Relaxed point defects in Cu2GeSeS2 (Imm2)

Each is one defect in a periodic cell, named by the atoms that it adds and removes. Nearby atoms may have rearranged, and its site needn't be the most stable one. Unless it was free, the lattice is the bulk crystal's, which may come from another functional.

Cu in place of one Se atom (Cu19Ge9S18Se8, charge -1), loosely relaxed in r2SCAN:
54
Lattice="0 -11.2657 0 -5.7445 -5.6329 -8.067 5.7445 -5.6329 -8.067" pbc="T T T"
Ge -0.023 -11.277 -15.8
Cu -0.003 -16.895 -14.857
S 0.025 -20.599 -14.653
S 0.024 -13.193 -14.639
Cu -1.908 -20.495 -13.434
Cu 1.908 -20.507 -13.403
Ge -1.818 -16.908 -13.421
Ge 1.797 -16.926 -13.398
Cu -1.912 -13.303 -13.406
Cu 1.903 -13.315 -13.379
S -1.964 -18.709 -12.019
S 1.937 -18.719 -11.997
S -1.946 -15.073 -12.01
S 1.928 -15.086 -11.993
Se -1.923 -11.23 -11.997
Se 1.911 -11.243 -11.991
Cu -0.04 -7.64 -10.866
Cu -0.03 -14.927 -10.842
Cu 3.788 -14.94 -10.756
Cu -3.798 -14.906 -10.704
Cu -3.835 -7.657 -10.676
Cu 3.813 -7.608 -10.74
Ge -3.821 -11.283 -10.442
Ge -0.006 -11.271 -10.434
Ge 3.811 -11.276 -10.435
Se -3.835 -16.88 -9.271
Se -0.022 -16.876 -9.326
Se 3.813 -16.879 -9.296
S 0.016 -13.196 -9.328
S 3.803 -13.161 -9.255
S 3.79 -9.386 -9.251
S 0.011 -9.331 -9.336
S -3.766 -13.156 -9.223
S -3.767 -9.408 -9.21
Cu -1.853 -13.267 -8.008
Cu 1.86 -13.273 -8.021
Cu -1.85 -9.299 -8.016
Cu 1.852 -9.292 -8.028
Ge 1.875 -5.652 -7.763
Ge -1.904 -5.652 -7.744
S -1.905 -15.012 -6.564
S 1.935 -15.017 -6.579
Se -1.783 -11.26 -6.585
Se 1.798 -11.256 -6.604
S -1.905 -7.535 -6.562
S 1.935 -7.528 -6.573
Cu 0.001 -14.909 -5.378
Cu -0.005 -7.65 -5.351
Ge 0.007 -11.272 -5.033
S 0.019 -13.171 -3.864
Se 0.002 -5.603 -3.901
S 0.019 -9.361 -3.848
Cu 0.005 -7.783 -0.183
Cu 0.003 -3.468 -0.188

Cu in place of one Se atom (Cu19Ge9S18Se8, charge -3), loosely relaxed in r2SCAN:
54
Lattice="0 -11.2657 0 -5.7445 -5.6329 -8.067 5.7445 -5.6329 -8.067" pbc="T T T"
Ge -0.097 -11.267 -15.142
Cu -0.001 -16.796 -14.763
S 0.027 -13.67 -14.772
S 0.032 -20.1 -14.673
Cu 1.847 -13.425 -13.47
Cu 1.882 -20.415 -13.431
Ge -1.797 -16.91 -13.32
Ge 1.775 -16.908 -13.299
Se -1.632 -11.261 -12.385
Se 1.923 -11.247 -12.146
S -2.015 -18.693 -11.914
S 1.996 -18.691 -11.909
S -2.008 -15.094 -11.914
S 1.974 -15.082 -11.91
Cu -0.024 -7.62 -10.87
Cu -0.031 -14.925 -10.845
Cu 3.832 -15.016 -10.652
Ge -3.672 -11.293 -10.653
Cu -3.854 -14.977 -10.561
Ge 0.028 -11.27 -10.608
Ge 3.79 -11.293 -10.569
Cu 3.863 -7.537 -10.628
Cu -3.869 -7.602 -10.529
S 0.008 -13.141 -9.392
S -0.011 -9.376 -9.405
Se -0.024 -16.869 -9.301
S -3.754 -13.094 -9.286
S 3.771 -13.12 -9.31
S -3.748 -9.484 -9.279
S 3.717 -9.44 -9.337
Se -3.96 -16.893 -9.062
Se 3.904 -16.887 -9.093
Cu 1.828 -13.252 -8.052
Cu -1.857 -13.247 -8.052
Cu 1.804 -9.323 -8.051
Cu -1.862 -9.32 -8.044
Ge 1.906 -5.657 -7.77
Ge -1.955 -5.644 -7.756
S -1.902 -14.991 -6.583
S 1.923 -14.993 -6.593
Se -1.805 -11.263 -6.569
Se 1.814 -11.262 -6.582
S 1.906 -7.556 -6.578
S -1.905 -7.546 -6.578
Cu -0.008 -14.88 -5.361
Cu 3.837 -14.715 -5.391
Cu 3.864 -7.87 -5.444
Cu -0.026 -7.669 -5.329
Ge -0.006 -11.278 -5.026
Se -0.005 -5.606 -3.95
S 0.027 -13.157 -3.826
S 0.017 -9.384 -3.822
Cu -0.02 -3.725 -0.386
Cu 0.006 -7.516 -0.277

Cu in place of one Ge atom (Cu19Ge8S18Se9, charge -3), loosely relaxed in r2SCAN:
54
Lattice="0 -11.2657 0 -5.7445 -5.6329 -8.067 5.7445 -5.6329 -8.067" pbc="T T T"
Cu 0.007 -18.902 -16.061
Cu -0.011 -11.231 -15.784
Se 0.017 -16.851 -14.67
S -0.002 -13.177 -14.705
S -0.019 -20.597 -14.639
Cu 1.844 -13.277 -13.48
Ge -1.89 -16.898 -13.115
Ge 1.896 -16.903 -13.108
Se 1.869 -11.212 -12.069
S -1.927 -18.782 -11.951
S 1.95 -18.801 -11.969
S -1.921 -14.991 -11.967
S 1.94 -14.99 -11.974
Se -1.905 -11.223 -12.047
Cu -0.004 -14.923 -10.768
Cu -0.002 -7.614 -10.762
Cu -3.847 -14.971 -10.722
Cu 3.816 -14.963 -10.706
Cu -3.851 -7.597 -10.701
Cu 3.809 -7.606 -10.688
Ge -3.811 -11.299 -10.466
Ge -0.009 -11.268 -10.515
Ge 3.777 -11.299 -10.455
Se -3.862 -16.894 -9.287
Se 0.014 -16.873 -9.295
Se 3.862 -16.895 -9.274
S -3.832 -13.183 -9.282
S 3.887 -13.179 -9.258
S 0.02 -13.141 -9.302
S -3.811 -9.386 -9.295
S 0.022 -9.374 -9.303
S 3.866 -9.386 -9.274
Cu -1.928 -13.273 -8.07
Cu 1.921 -13.272 -8.076
Cu -5.733 -9.259 -8.067
Cu -1.918 -9.278 -8.077
Cu 1.92 -9.275 -8.078
Ge -2.008 -5.65 -7.857
Ge 1.998 -5.644 -7.846
S -1.906 -15.026 -6.618
S 1.918 -15.018 -6.612
Se -1.914 -11.241 -6.607
Se 1.934 -11.239 -6.603
S -1.914 -7.508 -6.605
S 1.918 -7.506 -6.602
Cu -3.871 -14.883 -5.445
Cu -0.011 -14.931 -5.396
Cu 3.832 -14.862 -5.402
Cu 3.862 -7.677 -5.432
Cu -0.016 -7.631 -5.382
Ge -0.002 -11.283 -5.058
S 0.003 -13.174 -3.898
S 0 -9.374 -3.903
Se -0.007 -5.618 -3.915

Cu in place of one Ge atom (Cu19Ge8S18Se9, charge -2, atomic moments summing to 0.9 μB), loosely relaxed in r2SCAN:
54
Lattice="0 -11.2657 0 -5.7445 -5.6329 -8.067 5.7445 -5.6329 -8.067" pbc="T T T"
Cu 0.02 -18.897 -16.074
Cu 0.022 -11.291 -15.795
S -0.002 -20.622 -14.686
Se -0.003 -16.869 -14.673
S -0.008 -13.193 -14.671
Cu 1.861 -13.275 -13.474
Ge -1.907 -16.899 -13.125
Ge 1.9 -16.902 -13.109
S -1.909 -18.807 -11.976
S 1.944 -18.809 -11.975
S -1.918 -15.002 -11.96
S 1.937 -14.996 -11.97
Se -1.924 -11.227 -12.032
Se 1.884 -11.221 -12.049
Cu -0.003 -14.926 -10.767
Cu -0.001 -7.613 -10.759
Cu 3.814 -14.96 -10.711
Cu -3.847 -14.945 -10.726
Cu -3.815 -7.579 -10.714
Cu 3.813 -7.603 -10.708
Ge -3.836 -11.273 -10.455
Ge -0.011 -11.275 -10.495
Ge 3.786 -11.296 -10.452
Se -3.846 -16.867 -9.289
Se -0.003 -16.878 -9.299
Se 3.841 -16.895 -9.276
S -3.822 -13.159 -9.285
S 0.021 -13.153 -9.3
S 3.881 -13.174 -9.266
S -3.824 -9.357 -9.286
S 0.013 -9.375 -9.301
S 3.848 -9.379 -9.287
Cu -1.921 -13.264 -8.071
Cu 1.923 -13.272 -8.075
Cu -1.923 -9.278 -8.077
Cu 1.912 -9.281 -8.079
Cu 5.731 -9.272 -8.059
Ge 1.978 -5.651 -7.84
Ge -1.982 -5.648 -7.829
S -1.902 -15.011 -6.614
S 1.922 -15.02 -6.615
Se -1.92 -11.238 -6.605
Se 1.916 -11.242 -6.605
S -1.91 -7.516 -6.601
S 1.92 -7.515 -6.605
Cu -3.88 -14.877 -5.452
Cu -0.006 -14.923 -5.394
Cu 3.859 -14.88 -5.426
Cu 3.844 -7.67 -5.399
Cu -0.01 -7.624 -5.384
Ge -0.009 -11.276 -5.052
S 0.018 -13.169 -3.894
S 0 -9.361 -3.904
Se -0.011 -5.608 -3.92

Ge in place of one S atom (Cu18Ge10S17Se9, charge -2), loosely relaxed in r2SCAN:
54
Lattice="0 -11.2657 0 -5.7445 -5.6329 -8.067 5.7445 -5.6329 -8.067" pbc="T T T"
Ge -0.037 -11.373 -15.711
S -0.036 -13.379 -14.776
Se 0.062 -16.816 -14.619
Ge -0.15 -20.735 -14.277
Cu 1.822 -13.144 -13.486
Ge -1.905 -16.891 -13.131
Ge 1.974 -16.729 -13.072
Se 1.479 -10.844 -12.533
S 2 -18.657 -11.983
S -1.869 -14.984 -11.96
Se -2.11 -11.287 -12.019
S -1.936 -18.751 -11.932
S 2.054 -14.811 -11.922
Cu 0.064 -14.82 -10.792
Cu 0.03 -7.569 -10.819
Cu -3.819 -14.938 -10.741
Ge -0.058 -11.155 -10.686
Cu 3.835 -7.807 -10.726
Cu -3.859 -7.666 -10.689
Cu 3.892 -14.953 -10.561
Ge 3.541 -11.658 -10.469
Ge -3.919 -11.351 -10.435
Se 0.042 -16.835 -9.352
S 0.124 -13.001 -9.392
S 3.763 -9.585 -9.36
S -0.027 -9.323 -9.377
Se 3.843 -17.023 -9.297
Se -3.784 -16.899 -9.306
S -3.819 -9.433 -9.274
S -3.731 -13.206 -9.237
S 4.189 -13.325 -8.964
Cu 2.042 -13.297 -8.217
Cu -1.774 -13.195 -8.125
Cu 1.869 -9.328 -8.14
Cu -1.911 -9.239 -8.08
Ge 1.93 -5.666 -7.791
Ge -1.903 -5.612 -7.818
Cu -5.375 -13.338 -7.668
S 1.825 -14.994 -6.672
S -1.771 -14.948 -6.676
Se -1.864 -11.183 -6.6
Se 1.923 -11.244 -6.609
S 1.883 -7.571 -6.646
S -1.917 -7.477 -6.603
Cu -3.737 -14.356 -5.792
Cu 3.797 -7.698 -5.454
Cu -0.02 -7.642 -5.365
Cu -0.005 -3.746 -5.273
Cu 3.512 -14.907 -5.235
Ge 0.033 -11.296 -5.033
S 0.025 -13.204 -3.882
S 0.028 -9.38 -3.881
Se -0.03 -5.698 -3.872
Cu -0.082 -3.808 -0.18

Ge in place of one S atom (Cu18Ge10S17Se9, charge -1, atomic moments summing to 0.8 μB), loosely relaxed in r2SCAN:
54
Lattice="0 -11.2657 0 -5.7445 -5.6329 -8.067 5.7445 -5.6329 -8.067" pbc="T T T"
Ge -0.089 -11.414 -15.725
S -0.036 -13.394 -14.77
Se 0.06 -16.811 -14.616
Ge -0.109 -20.713 -14.313
Cu 1.82 -13.149 -13.485
Ge -1.902 -16.888 -13.138
Ge 1.979 -16.723 -13.076
Se 1.486 -10.866 -12.497
S 2 -18.646 -11.971
Se -2.068 -11.312 -12.014
S -1.899 -18.75 -11.907
S -1.884 -14.999 -11.949
S 2.043 -14.812 -11.926
Cu 0.055 -14.814 -10.808
Cu 0.053 -7.555 -10.778
Cu -3.821 -14.943 -10.729
Ge -0.044 -11.148 -10.65
Cu -3.83 -7.648 -10.687
Cu 3.89 -14.958 -10.587
Ge 3.559 -11.628 -10.484
Ge -3.937 -11.333 -10.45
S 0.136 -13.009 -9.397
S 3.765 -9.577 -9.361
S -0.015 -9.319 -9.353
Se 3.819 -17.027 -9.314
Se -3.858 -16.897 -9.281
Se 0.011 -16.811 -9.341
S -3.812 -9.429 -9.28
S -3.731 -13.195 -9.243
S 4.153 -13.326 -8.999
Cu 2.03 -13.3 -8.194
Cu -1.764 -13.193 -8.139
Cu 1.881 -9.327 -8.128
Cu -1.91 -9.248 -8.078
Ge 1.915 -5.693 -7.799
Ge -1.926 -5.633 -7.81
Cu -5.438 -13.304 -7.729
S 1.873 -15.006 -6.67
S -1.778 -14.945 -6.693
Se -1.868 -11.193 -6.603
Se 1.928 -11.249 -6.607
S 1.88 -7.576 -6.631
S -1.926 -7.49 -6.598
Cu -3.705 -14.335 -5.751
Cu 3.799 -7.715 -5.452
Cu -0.028 -7.655 -5.367
Cu 0.009 -3.732 -5.315
Cu 3.525 -3.629 -5.189
Ge 0.029 -11.291 -5.037
S 0.042 -13.203 -3.89
S 0.026 -9.384 -3.878
Se -0.028 -5.694 -3.9
Cu -1.893 -2.179 -2.671
Cu -0.076 -3.81 -0.189

Ge in place of one Se atom (Cu18Ge10S18Se8, charge -2), loosely relaxed in r2SCAN:
54
Lattice="0 -11.2657 0 -5.7445 -5.6329 -8.067 5.7445 -5.6329 -8.067" pbc="T T T"
Ge -0.005 -11.356 -15.27
S -0.002 -13.592 -14.752
Ge -0.005 -17.2 -14.746
S 0.009 -19.624 -14.568
Cu -1.882 -13.362 -13.472
Cu 1.828 -13.333 -13.466
Cu -1.914 -20.3 -13.444
Cu 1.86 -20.34 -13.429
Ge -1.835 -16.964 -13.12
Ge 1.823 -16.956 -13.117
Se -1.837 -11.173 -12.183
Se 1.848 -11.179 -12.157
S -1.945 -15.045 -11.94
S 1.961 -15.039 -11.945
S -2.011 -18.734 -11.779
S 2.038 -18.732 -11.789
Cu -0.005 -14.915 -10.806
Cu 0.002 -7.614 -10.758
Ge -3.778 -11.279 -10.607
Ge 3.777 -11.255 -10.591
Cu -3.932 -7.596 -10.566
Ge -0.007 -11.245 -10.539
S -3.695 -13.163 -9.435
S 0.017 -13.128 -9.353
S 3.722 -13.142 -9.431
Se 0.002 -16.851 -9.286
S -3.802 -9.464 -9.315
S 0.015 -9.378 -9.306
S 3.832 -9.432 -9.317
Se -3.933 -16.9 -9.148
Se 3.924 -16.883 -9.149
Cu -1.89 -13.259 -8.058
Cu 1.87 -13.245 -8.052
Cu -1.922 -9.308 -8.072
Cu 1.908 -9.307 -8.073
Ge -1.961 -5.65 -7.783
Ge 1.954 -5.638 -7.782
S -1.951 -14.997 -6.598
S 1.949 -14.983 -6.598
Se -1.895 -11.266 -6.585
Se 1.897 -11.256 -6.576
S -1.926 -7.54 -6.596
S 1.935 -7.533 -6.601
Cu -0.023 -14.888 -5.439
Cu -0.013 -7.669 -5.4
Ge -0.008 -11.298 -5.082
Se -0.001 -5.607 -4.015
S 0.029 -13.177 -3.898
S 0.006 -9.394 -3.913
Cu -1.891 -9.407 -2.657
Cu 1.873 -9.422 -2.651
Cu -1.798 -1.946 -2.541
Cu 0.006 -7.593 -0.534
Cu 0.002 -4.062 -0.092

Ge in place of one Cu atom (Cu17Ge10S18Se9, charge +1), loosely relaxed in r2SCAN:
54
Lattice="0 -11.2657 0 -5.7445 -5.6329 -8.067 5.7445 -5.6329 -8.067" pbc="T T T"
Ge -0.052 -11.448 -15.83
S 0.035 -13.296 -14.651
Se -0.048 -16.72 -14.564
S -0.118 -20.983 -14.432
Cu 1.872 -20.572 -13.476
Cu 1.925 -13.284 -13.422
Cu -1.909 -13.242 -13.44
Ge 1.922 -16.889 -13.087
Ge -1.994 -16.849 -13.073
Se -1.863 -11.175 -12.055
S 1.888 -18.815 -11.995
Se 1.993 -11.263 -11.971
S -1.936 -18.756 -11.948
S 1.951 -14.989 -11.917
S -1.913 -14.943 -11.939
Cu -0.006 -14.884 -10.753
Cu 3.778 -7.645 -10.773
Cu 3.847 -14.922 -10.698
Cu -0.029 -7.618 -10.745
Ge -3.778 -11.223 -10.583
Ge 3.892 -11.262 -10.453
Ge 0.035 -11.249 -10.464
S -3.559 -13.17 -9.571
Se -3.893 -16.858 -9.312
Se -0.023 -16.858 -9.317
Se 3.802 -16.901 -9.3
S 0.114 -13.127 -9.288
S -3.803 -9.389 -9.319
S 3.839 -9.367 -9.293
S 0.02 -9.349 -9.291
S 3.969 -13.157 -9.237
Cu -1.841 -13.248 -8.092
Cu 2.005 -13.241 -8.052
Cu -1.917 -9.28 -8.099
Cu 1.906 -9.275 -8.077
Ge -5.372 -13.346 -7.812
Ge -1.954 -5.644 -7.787
Ge 1.872 -5.643 -7.76
S -1.961 -14.987 -6.642
S 1.838 -14.978 -6.624
Se -1.962 -11.242 -6.648
Se 1.904 -11.22 -6.614
S -1.915 -7.527 -6.621
S 1.938 -7.527 -6.596
Cu -0.093 -14.91 -5.401
Cu 3.642 -14.81 -5.365
Cu -0.016 -7.645 -5.422
Ge -0.048 -11.293 -5.105
S -0.047 -9.375 -3.958
Se 0.004 -5.609 -3.978
S -0.027 -13.168 -3.923
Cu 1.843 -9.368 -2.814
Cu 1.851 -1.997 -2.684
Cu 0.012 -3.681 -0.094

One interstitial Cu atom (Cu49Ge24S48Se24, charge +1), relaxed in r2SCAN:
145
Lattice="0 11.2657 10.756 0 11.2657 -10.756 -11.489 0 10.756" pbc="T T T"
Ge -0.006 11.266 -10.473
Se -1.92 11.253 -6.641
Cu -0.084 7.618 -5.312
Ge -3.829 11.253 -5.084
Ge -0.012 11.26 -5.09
Se -0.006 5.604 -3.948
S -3.833 9.355 -3.92
S 0 9.373 -3.904
S -3.816 13.145 -3.912
Cu -5.744 9.268 -2.695
Cu -1.925 9.252 -2.7
Cu -5.736 13.25 -2.701
Cu -1.896 13.241 -2.701
Ge -1.923 5.616 -2.395
Ge -1.908 16.884 -2.393
Se -9.588 11.267 -1.284
Se -5.732 11.269 -1.279
Se -1.915 11.251 -1.259
S -1.905 3.715 -1.24
S -5.738 7.519 -1.23
S -1.903 7.516 -1.234
S -5.742 14.997 -1.242
S -1.924 14.982 -1.238
S -1.919 18.782 -1.23
Cu -7.65 7.598 -0.005
Cu -3.817 7.618 -0.03
Cu -7.663 14.932 -0.036
Cu -3.832 14.889 -0.013
Cu -0.015 14.889 -0.018
Cu -0.002 18.875 -0.013
Ge -7.662 11.369 0.235
Ge -3.826 11.266 0.288
Se -3.796 5.615 1.414
S -7.671 9.435 1.376
S -3.827 9.357 1.439
Se -3.843 16.887 1.423
Se -0.033 16.877 1.416
S -0.021 20.624 1.44
S -7.656 13.215 1.46
S -3.828 13.156 1.462
Cu -1.912 1.983 2.672
Cu -9.618 9.305 2.678
Cu -5.732 9.306 2.671
Cu -1.919 9.261 2.661
Cu -1.907 13.246 2.673
Cu -9.576 13.268 2.673
Cu -5.741 13.251 2.682
Cu -1.929 20.524 2.669
Cu -7.672 7.725 2.918
Ge -5.674 5.532 2.986
Ge -1.89 5.616 2.985
Ge -5.751 16.888 2.984
Ge -1.945 16.884 2.981
S -1.908 3.718 4.146
S -1.903 7.527 4.132
Se -9.575 11.269 4.12
Se -5.747 11.262 4.124
Se -1.912 11.251 4.113
S -9.576 14.995 4.149
S -5.75 14.991 4.148
S -1.926 14.985 4.141
S -5.748 18.789 4.144
S -1.928 18.79 4.137
S -5.74 3.669 4.177
S -9.641 7.473 4.158
S -5.692 7.477 4.156
Cu -7.673 3.596 5.37
Cu -3.81 3.605 5.37
Cu -7.676 7.595 5.441
Cu -3.753 7.629 5.426
Cu -11.486 14.91 5.372
Cu -7.666 14.888 5.367
Cu -3.834 14.893 5.365
Cu -0.02 14.884 5.363
Cu -7.662 18.886 5.362
Cu -3.842 18.885 5.367
Ge 0 11.245 5.667
Ge -7.664 11.259 5.673
Ge -3.817 11.262 5.667
S -7.659 1.874 6.847
Se -7.665 5.592 6.812
Se -3.821 5.611 6.804
S -7.659 9.361 6.841
S -3.833 9.372 6.848
S 0.001 9.352 6.841
S -0.009 13.147 6.829
S -11.48 13.158 6.828
S -7.656 13.154 6.836
S -3.835 13.156 6.832
Se -11.487 16.893 6.809
Se -7.662 16.889 6.806
Se -3.829 16.89 6.802
S -7.657 20.616 6.839
Cu -9.588 1.992 8.045
Cu -1.921 13.244 8.046
Cu -9.569 9.258 8.059
Cu -5.745 9.278 8.064
Cu -1.917 9.253 8.058
Cu -9.571 13.248 8.051
Cu -5.743 13.244 8.063
Cu -9.566 20.513 8.057
Ge -5.743 16.892 8.347
Ge -9.583 5.626 8.363
Ge -5.738 5.629 8.355
Ge -9.573 16.889 8.354
S -9.581 3.727 9.516
S -9.575 7.523 9.524
S -5.747 7.527 9.517
Se -9.571 11.257 9.494
Se -5.744 11.26 9.497
Se -1.918 11.256 9.496
S -9.594 14.99 9.517
S -5.718 14.996 9.517
S -9.571 18.779 9.536
Cu -7.655 14.808 10.634
Cu -11.486 3.641 10.75
Cu -7.661 7.633 10.734
Cu -3.838 7.618 10.739
Cu -3.806 14.879 10.744
Cu -11.485 7.613 10.751
Ge -11.487 11.25 11.042
Ge -7.659 11.254 11.043
Ge -3.83 11.252 11.048
S -11.486 1.893 12.212
Se -11.477 5.624 12.186
Se -7.659 5.641 12.183
S -11.486 9.356 12.211
S -7.658 9.361 12.21
S -3.839 9.354 12.208
S -11.486 13.148 12.207
S -3.827 13.148 12.216
S -7.652 13.159 12.203
Se -7.658 16.851 12.213
Cu -9.568 9.249 13.425
Cu -5.746 9.264 13.431
Cu -9.566 13.206 13.42
Cu -5.741 13.223 13.438
Ge -9.566 5.626 13.739
Ge -9.647 16.794 13.741
S -9.576 7.522 14.905
Se -9.569 11.234 14.876
Se -5.747 11.242 14.88
S -9.588 14.924 14.919
Cu -11.487 7.613 16.129
Ge -7.66 11.246 16.431

One Cu vacancy (Cu47Ge24S48Se24, charge -1), relaxed in r2SCAN:
143
Lattice="0 11.2657 10.756 0 11.2657 -10.756 -11.489 0 10.756" pbc="T T T"
Se -1.913 11.274 -6.636
Ge -3.82 11.261 -5.077
Ge 0.001 11.258 -5.08
S -3.83 9.366 -3.909
S -3.823 13.159 -3.906
Cu -1.921 9.244 -2.693
Cu -5.744 9.274 -2.687
Cu -5.743 13.251 -2.69
Cu -1.905 13.252 -2.691
Ge -1.913 5.587 -2.361
Ge -1.915 16.89 -2.383
Se -1.912 11.255 -1.251
S -1.847 3.757 -1.18
S -5.727 7.527 -1.223
S -1.893 7.511 -1.223
Se -9.585 11.263 -1.231
Se -5.745 11.264 -1.243
S -5.744 15 -1.225
S -1.913 14.994 -1.217
S -1.916 18.786 -1.211
Cu -7.69 14.896 -0.055
Cu -7.64 7.629 0
Cu -3.808 7.607 -0.001
Cu -3.832 14.893 -0.003
Cu 0.001 14.903 0.004
Ge -0.001 11.242 0.306
Ge -7.668 11.266 0.306
Ge -3.828 11.258 0.302
Ge -11.486 11.281 0.359
Se 0 5.508 1.433
Se -3.811 5.618 1.444
Se -3.834 16.893 1.447
S -0.001 9.342 1.47
S -7.657 9.369 1.473
S -3.829 9.36 1.466
S -7.658 13.171 1.461
S -3.826 13.157 1.472
S 0 20.615 1.472
Cu -1.886 2.001 2.653
Cu -9.576 9.263 2.688
Cu -5.742 9.279 2.689
Cu -1.92 9.254 2.684
Cu -9.601 13.26 2.663
Cu -5.747 13.251 2.688
Cu -1.91 13.252 2.689
Cu -1.919 20.524 2.686
Ge -5.73 5.629 2.994
Ge -1.871 5.632 2.98
Ge -5.757 16.894 2.996
Ge -1.918 16.888 2.997
S -1.911 3.735 4.149
Se -9.574 11.271 4.124
Se -5.739 11.267 4.14
Se -1.911 11.259 4.136
S -9.572 15.003 4.149
S -5.743 3.732 4.161
S -9.569 7.526 4.16
S -5.737 7.533 4.157
S -1.908 7.524 4.159
S -5.741 14.996 4.162
S -1.91 14.991 4.161
S -5.743 18.8 4.156
S -1.914 18.79 4.16
Cu -7.666 3.623 5.38
Cu -3.822 3.626 5.37
Cu -11.487 7.616 5.382
Cu -7.653 7.627 5.377
Cu -3.825 7.627 5.377
Cu -11.486 14.911 5.369
Cu -7.668 14.89 5.371
Cu -3.825 14.892 5.383
Cu -7.659 18.897 5.378
Cu -3.835 18.889 5.378
Ge -7.666 11.258 5.683
Ge -3.821 11.268 5.694
Ge -0.001 11.268 5.699
Se -11.486 5.636 6.826
Se -7.665 5.631 6.814
Se -3.828 5.628 6.817
S -11.488 9.365 6.848
S -11.484 13.162 6.838
S -7.657 13.158 6.849
Se -11.484 16.896 6.827
Se -7.659 16.897 6.816
Se -3.823 16.898 6.817
S -7.67 1.898 6.865
S -7.656 9.364 6.851
S -3.826 9.366 6.85
S 0 9.363 6.852
S -3.81 13.163 6.867
S -7.662 20.632 6.855
Cu -9.578 2.03 8.115
Cu -9.574 9.251 8.065
Cu -5.741 9.275 8.069
Cu -1.918 9.258 8.073
Cu -9.579 13.253 8.066
Cu -5.74 13.253 8.067
Cu -1.907 13.289 8.121
Cu -9.58 20.532 8.076
Ge -9.569 5.593 8.393
Ge -5.755 5.629 8.361
Ge -9.565 16.892 8.377
Ge -5.734 16.893 8.363
S -9.586 7.514 9.536
S -5.752 7.527 9.533
Se -9.575 11.258 9.51
Se -5.739 11.265 9.513
Se -1.901 11.26 9.522
S -9.573 14.994 9.54
S -5.74 15 9.535
S -9.564 18.79 9.546
S -9.63 3.764 9.57
Cu -3.793 14.898 10.699
Cu -11.487 7.532 10.827
Cu -7.674 7.611 10.755
Cu -3.846 7.622 10.757
Cu -7.658 14.89 10.753
Cu -11.486 18.881 10.758
Ge -7.654 11.256 11.059
Ge -3.817 11.268 11.061
S -11.484 1.908 12.194
Se -7.672 5.619 12.199
S -7.659 9.36 12.225
S -3.83 9.368 12.224
S -11.487 13.15 12.219
S -7.658 13.155 12.228
S -3.826 13.173 12.216
Se -11.485 16.893 12.206
Se -7.651 16.896 12.197
Cu -9.578 9.261 13.441
Cu -5.744 9.279 13.445
Cu -9.581 13.25 13.445
Cu -5.738 13.252 13.445
Ge -9.612 5.634 13.733
Ge -9.562 16.892 13.75
S -9.571 7.527 14.915
Se -9.578 11.26 14.894
Se -5.747 11.268 14.896
S -9.575 14.994 14.914
Cu -11.485 7.616 16.136
Cu -11.486 14.906 16.146
Ge -7.666 11.266 16.45
S -11.485 13.166 17.621
